Relaxed crystal structures

Au2MnGa (I4/mmm), relaxed in r2SCAN:
{"group": "I4/mmm", "cell": {"a": 4.752, "c": 5.835}, "sites": [["Au", "4d", 0, 0.5, 0.25], ["Mn", "2a", 0, 0, 0], ["Ga", "2b", 0, 0, 0.5]]}

AuGaBi (P4/nmm), relaxed in PBE:
{"group": "P4/nmm", "origin": 2, "cell": {"a": 4.728, "c": 6.689}, "sites": [["Ga", "2a", 0.75, 0.25, 0], ["Bi", "2b", 0.75, 0.25, 0.5], ["Au", "2c", 0.25, 0.25, 0.1894]]}

AuGa2Bi (P-3m1), relaxed in PBE:
{"group": "P-3m1", "cell": {"a": 4.332, "c": 11.755}, "sites": [["Ga", "2d", "2/3", "1/3", 0.0762], ["Au", "2d", "1/3", "2/3", 0.1515], ["Ga", "2c", 0, 0, 0.253], ["Bi", "2d", "1/3", "2/3", 0.409]]}

AuGaBi (Cmce), relaxed in PBE:
{"group": "Cmce", "cell": {"a": 13.199, "b": 6.682, "c": 6.601}, "sites": [["Au", "8d", 0.1557, 0, 0], ["Ga", "8e", 0.25, 0.2526, 0.25], ["Bi", "8f", 0, 0.3213, 0.1888]]}

AuGaBi (Cmce), relaxed in r2SCAN:
{"group": "Cmce", "cell": {"a": 12.893, "b": 6.623, "c": 6.567}, "sites": [["Au", "8d", 0.1573, 0, 0], ["Ga", "8e", 0.25, 0.2533, 0.25], ["Bi", "8f", 0, 0.3275, 0.1821]]}

Bi (Im-3m), no spin, relaxed in r2SCAN:
{"group": "Im-3m", "cell": {"a": 3.961}, "sites": [["Bi", "2a", 0, 0, 0]]}

La3Ga (P63/mmc), relaxed in r2SCAN:
{"group": "P6_3/mmc", "cell": {"a": 7.225, "c": 5.315}, "sites": [["Ga", "2c", "1/3", "2/3", 0.25], ["La", "6h", 0.8166, 0.6332, 0.25]]}

Au2MnGa (P4/mmm), relaxed in r2SCAN:
{"group": "P4/mmm", "cell": {"a": 3.404, "c": 5.808}, "sites": [["Au", "2g", 0, 0, 0.2471], ["Mn", "1c", 0.5, 0.5, 0], ["Ga", "1d", 0.5, 0.5, 0.5]]}

Ni2Au7Ga3 (P4/mmm), relaxed in r2SCAN:
{"group": "P4/mmm", "cell": {"a": 2.91, "c": 21.907}, "sites": [["Ga", "1a", 0, 0, 0], ["Ni", "2h", 0.5, 0.5, 0.0649], ["Ga", "2g", 0, 0, 0.1299], ["Au", "2h", 0.5, 0.5, 0.214], ["Au", "2g", 0, 0, 0.3115], ["Au", "2h", 0.5, 0.5, 0.4058], ["Au", "1b", 0, 0, 0.5]]}

Rh2Au6Ga3 (I4/mmm), relaxed in r2SCAN:
{"group": "I4/mmm", "cell": {"a": 2.918, "c": 41.126}, "sites": [["Ga", "2a", 0, 0, 0], ["Rh", "4e", 0, 0, 0.4611], ["Ga", "4e", 0, 0, 0.0773], ["Au", "4e", 0, 0, 0.3771], ["Au", "4e", 0, 0, 0.1748], ["Au", "4e", 0, 0, 0.2751]]}

Rh2Au6Ga3 (Immm), no spin, relaxed in r2SCAN:
{"group": "Immm", "cell": {"a": 2.865, "b": 2.954, "c": 42.373}, "sites": [["Rh", "4i", 0, 0, 0.4626], ["Au", "4j", 0.5, 0, 0.1269], ["Au", "4j", 0.5, 0, 0.2256], ["Au", "4j", 0.5, 0, 0.3232], ["Ga", "2a", 0, 0, 0], ["Ga", "4i", 0, 0, 0.0752]]}

Ni2Au7Ga3 (Pmmm), relaxed in r2SCAN:
{"group": "Pmmm", "cell": {"a": 2.819, "b": 2.94, "c": 22.94}, "sites": [["Ga", "1a", 0, 0, 0], ["Ni", "2t", 0.5, 0.5, 0.062], ["Ga", "2q", 0, 0, 0.1264], ["Au", "2s", 0.5, 0, 0.2227], ["Au", "2r", 0, 0.5, 0.3162], ["Au", "2s", 0.5, 0, 0.4081], ["Au", "1g", 0, 0.5, 0.5]]}
